Relaxed structures: Fm-3m TiN(100) on Fm-3m CaF2(110)

9 cells of TiN(100) on 4 of CaF2(110), with [013] along [1-1-2]; the film is strained by +4.7% and −1.3% in the plane and −0.4% along its normal. The learned potential PET-MAD placed the film on the substrate, for up to three pairs of terminations. DFT then relaxed up to 6 Å on each side of the interface, with the rest of the substrate held and the rest of the film rigid, and the same atoms of each slab alone.

The interface (40 Ca, 80 F, 54 N and 54 Ti atoms), relaxed in r2SCAN+rVV10:
228
Lattice="3.8374 5.4269 0 -11.5121 5.4269 0 0 0 44.8" pbc="T T F"
F 0.003 1.426 7.276
F -7.671 4 7.284
F -3.834 4 7.284
F 0.003 4 7.284
F -7.672 6.853 7.276
F -3.835 6.853 7.276
F 0.003 6.853 7.276
F -7.671 9.427 7.284
Ca -5.753 2.713 7.463
Ca -1.916 2.713 7.463
Ca -9.591 8.14 7.463
Ca -5.753 8.14 7.463
Ca 0.001 0 9.135
Ca -7.673 5.427 9.135
Ca -3.836 5.427 9.135
Ca 0.001 5.427 9.135
F -1.917 1.349 9.238
F -5.754 4.078 9.239
F -1.916 4.078 9.239
F 1.921 4.078 9.239
F -9.591 6.775 9.238
F -5.754 6.775 9.238
F -1.917 6.775 9.238
F -5.754 9.505 9.239
F 0.001 1.355 11.121
F -7.674 4.071 11.122
F -3.836 4.071 11.122
F 0.001 4.071 11.122
F -7.673 6.782 11.121
F -3.836 6.782 11.121
F 0.001 6.782 11.121
F -7.674 9.498 11.122
Ca -5.755 2.713 11.157
Ca -1.918 2.713 11.157
Ca 1.919 2.713 11.157
Ca -5.755 8.14 11.157
Ca 0 0 13.051
F -1.919 1.357 13.051
F -5.756 4.07 13.051
F -1.919 4.07 13.051
F 1.919 4.07 13.051
Ca -7.675 5.427 13.051
Ca -3.837 5.427 13.051
Ca 0 5.427 13.051
F -9.593 6.784 13.051
F -5.756 6.784 13.051
F -1.919 6.784 13.051
F -5.756 9.497 13.051
F 0 1.357 14.97
Ca -5.756 2.713 14.97
Ca -1.919 2.713 14.97
Ca 1.919 2.713 14.97
F -7.675 4.07 14.97
F -3.837 4.07 14.97
F 0 4.07 14.97
F -7.675 6.784 14.97
F -3.837 6.784 14.97
F 0 6.784 14.97
Ca -5.756 8.14 14.97
F -7.675 9.497 14.97
Ca 0 0 16.889
F -1.919 1.357 16.889
F -5.756 4.07 16.889
F -1.919 4.07 16.889
F 1.919 4.07 16.889
Ca -7.675 5.427 16.889
Ca -3.837 5.427 16.889
Ca 0 5.427 16.889
F -9.593 6.784 16.889
F -5.756 6.784 16.889
F -1.919 6.784 16.889
F -5.756 9.497 16.889
F 0 1.357 18.807
Ca -5.756 2.713 18.807
Ca -1.919 2.713 18.807
Ca 1.919 2.713 18.807
F -7.675 4.07 18.807
F -3.837 4.07 18.807
F 0 4.07 18.807
F -7.675 6.784 18.807
F -3.837 6.784 18.807
F 0 6.784 18.807
Ca -5.756 8.14 18.807
F -7.675 9.497 18.807
F -1.875 1.381 20.709
F 1.9 4.048 20.713
Ca -7.728 5.388 20.718
Ca -3.791 5.45 20.72
Ca 0.044 5.454 20.691
F -9.61 6.764 20.73
F -1.858 6.826 20.718
F -5.792 9.454 20.71
Ca -7.687 10.817 20.698
F -5.706 4.096 20.755
F -1.906 4.096 20.757
F -5.787 6.735 20.766
F -7.789 3.967 22.542
F -3.65 6.852 22.54
F 0.12 6.888 22.527
F -7.74 9.37 22.548
F -0.038 1.319 22.623
F 0.078 4.111 22.624
Ca -1.843 2.835 22.732
Ca -5.648 2.879 22.676
F -7.841 6.653 22.737
Ca -9.644 8.044 22.705
F -3.732 4.182 22.799
Ca -5.835 7.843 22.761
F -5.771 5.688 24.028
Ca 3.698 5.251 24.407
Ca 0.236 5.612 24.409
Ca -8.003 5.001 24.465
Ca -3.474 5.883 24.497
F -1.662 4.491 24.637
F -1.742 1.472 24.669
F 1.843 3.975 24.666
F -9.785 6.41 24.682
F -1.179 7.359 24.706
F -6.319 8.982 24.696
F -3.732 8.163 24.846
N 3.541 5.148 26.826
N 0.473 5.723 26.829
N 0.087 2.726 26.874
N -2.955 3.323 26.913
N -5.883 3.957 26.933
N -8.781 4.579 26.893
N -2.538 6.298 26.905
N -5.425 6.925 26.937
N -8.366 7.551 26.9
Ti -1.657 1.576 26.961
Ti 1.823 3.886 26.958
Ti -1.248 4.486 27.012
Ti -10.079 6.388 26.996
Ti -0.847 7.579 26.974
Ti -3.741 8.163 27.009
Ti -6.647 8.719 26.97
Ti -4.214 5.09 27.192
Ti -7.082 5.772 27.17
N -1.607 1.5 28.977
Ti 0.096 2.721 29
Ti -2.875 3.26 29.043
N 1.801 3.942 28.975
Ti -8.849 4.53 29.038
N -1.196 4.518 29.004
Ti 3.517 5.145 28.973
Ti 0.517 5.719 28.979
Ti -2.465 6.347 29.047
N -10.123 6.354 28.996
N -0.759 7.523 29
Ti -8.441 7.608 29.032
N -3.74 8.152 29.035
N -6.722 8.78 28.994
Ti -5.878 3.868 29.088
N -4.173 5.119 29.092
N -7.14 5.755 29.08
Ti -5.445 7.019 29.083
Ti -1.616 1.518 31.076
N 0.1 2.722 31.128
N -2.885 3.319 31.147
Ti 1.815 3.927 31.076
N -8.855 4.54 31.148
Ti -1.167 4.522 31.088
Ti -4.153 5.123 31.13
N 3.51 5.14 31.119
Ti -7.156 5.746 31.124
N 0.527 5.732 31.122
Ti -10.146 6.351 31.084
Ti -0.763 7.535 31.095
N -8.427 7.552 31.142
Ti -3.737 8.15 31.111
Ti -6.715 8.762 31.092
N -5.869 3.928 31.166
N -2.457 6.332 31.152
N -5.442 6.943 31.165
N -1.603 1.514 33.211
Ti 0.1 2.723 33.237
Ti -2.884 3.326 33.237
Ti -5.869 3.929 33.237
N 1.808 3.926 33.211
Ti -8.854 4.532 33.237
N -1.177 4.529 33.211
N -4.161 5.132 33.211
Ti 3.511 5.135 33.237
N -7.146 5.735 33.211
Ti 0.527 5.738 33.237
N -10.13 6.338 33.211
Ti -2.458 6.341 33.237
Ti -5.443 6.944 33.237
Ti -8.427 7.547 33.237
N -0.75 7.544 33.211
N -3.735 8.147 33.211
N -6.719 8.75 33.211
Ti -1.604 1.513 35.309
N 0.102 2.719 35.33
N -2.882 3.322 35.33
N -5.867 3.925 35.33
Ti 1.807 3.925 35.309
N -8.852 4.528 35.33
Ti -1.178 4.528 35.309
Ti -4.163 5.131 35.309
N 3.513 5.131 35.33
Ti -7.147 5.734 35.309
N 0.529 5.734 35.33
Ti -10.132 6.337 35.309
N -2.456 6.337 35.33
N -5.441 6.94 35.33
N -8.425 7.543 35.33
Ti -0.752 7.543 35.309
Ti -3.736 8.146 35.309
Ti -6.721 8.749 35.309
Ti 0.103 2.719 37.297
Ti -2.882 3.322 37.297
Ti -5.866 3.925 37.297
Ti -8.851 4.527 37.297
Ti 3.514 5.13 37.297
Ti 0.529 5.734 37.297
Ti -2.455 6.337 37.297
Ti -5.44 6.939 37.297
Ti -8.425 7.543 37.297
N -1.603 1.514 37.465
N 1.808 3.926 37.465
N -1.176 4.529 37.465
N -4.161 5.132 37.465
N -7.146 5.735 37.465
N -10.13 6.338 37.465
N -0.75 7.544 37.465
N -3.735 8.147 37.465
N -6.719 8.75 37.465

The strained slab of Fm-3m TiN(100) alone (54 N and 54 Ti atoms), relaxed in r2SCAN+rVV10:
108
Lattice="3.8374 5.4269 0 -11.5121 5.4269 0 0 0 24" pbc="T T F"
N 0.171 2.707 6.712
N -2.814 3.31 6.712
N -5.798 3.913 6.713
N -8.783 4.516 6.712
N 3.582 5.119 6.713
N 0.597 5.722 6.712
N -2.388 6.325 6.713
N -5.372 6.928 6.712
N -8.357 7.531 6.712
Ti -1.534 1.5 6.876
Ti 1.876 3.913 6.876
Ti -1.109 4.516 6.876
Ti -4.093 5.119 6.876
Ti -7.078 5.722 6.876
Ti -10.062 6.325 6.876
Ti -0.681 7.53 6.876
Ti -3.666 8.133 6.876
Ti -6.651 8.737 6.876
N -1.534 1.501 8.839
N 1.876 3.913 8.839
N -1.108 4.516 8.839
N -4.093 5.119 8.839
N -7.077 5.722 8.839
N -10.062 6.325 8.839
N -0.682 7.531 8.839
N -3.666 8.134 8.839
N -6.651 8.737 8.839
Ti 0.17 2.708 8.872
Ti -2.813 3.308 8.872
Ti -5.798 3.913 8.872
Ti -8.782 4.515 8.872
Ti 3.582 5.119 8.873
Ti 0.596 5.724 8.872
Ti -2.388 6.326 8.872
Ti -5.373 6.93 8.872
Ti -8.356 7.53 8.872
Ti -1.535 1.502 10.926
Ti 1.877 3.913 10.925
Ti -1.107 4.515 10.926
Ti -4.093 5.119 10.926
Ti -7.078 5.723 10.926
Ti -10.063 6.325 10.926
Ti -0.681 7.53 10.926
Ti -3.667 8.135 10.926
Ti -6.65 8.736 10.925
N 0.171 2.707 10.975
N -2.814 3.31 10.975
N -5.798 3.913 10.975
N -8.783 4.516 10.975
N 3.582 5.119 10.975
N 0.598 5.722 10.975
N -2.387 6.325 10.975
N -5.372 6.928 10.975
N -8.357 7.531 10.975
N -1.533 1.5 13.039
N 1.878 3.912 13.039
N -1.107 4.515 13.039
N -4.092 5.118 13.039
N -7.076 5.721 13.039
N -10.061 6.324 13.039
N -0.681 7.53 13.039
N -3.665 8.133 13.039
N -6.65 8.736 13.039
Ti 0.17 2.709 13.065
Ti -2.814 3.312 13.065
Ti -5.799 3.915 13.065
Ti -8.784 4.518 13.065
Ti 3.581 5.121 13.065
Ti 0.596 5.724 13.065
Ti -2.388 6.327 13.065
Ti -5.373 6.93 13.065
Ti -8.357 7.533 13.065
Ti -1.535 1.499 15.137
Ti 1.876 3.911 15.137
Ti -1.108 4.514 15.137
Ti -4.093 5.117 15.137
Ti -7.078 5.72 15.137
Ti -10.062 6.323 15.137
Ti -0.682 7.529 15.137
Ti -3.667 8.132 15.137
Ti -6.651 8.735 15.137
N 0.172 2.705 15.158
N -2.813 3.308 15.158
N -5.797 3.911 15.158
N -8.782 4.514 15.158
N 3.583 5.117 15.158
N 0.598 5.72 15.158
N -2.386 6.323 15.158
N -5.371 6.926 15.158
N -8.355 7.529 15.158
Ti 0.172 2.704 17.124
Ti -2.812 3.308 17.124
Ti -5.797 3.91 17.124
Ti -8.781 4.513 17.124
Ti 3.583 5.116 17.124
Ti 0.599 5.719 17.124
Ti -2.386 6.322 17.124
Ti -5.37 6.925 17.124
Ti -8.355 7.528 17.124
N -1.533 1.5 17.293
N 1.878 3.912 17.293
N -1.107 4.515 17.293
N -4.091 5.118 17.293
N -7.076 5.721 17.293
N -10.06 6.324 17.293
N -0.68 7.53 17.293
N -3.665 8.133 17.293
N -6.649 8.736 17.293
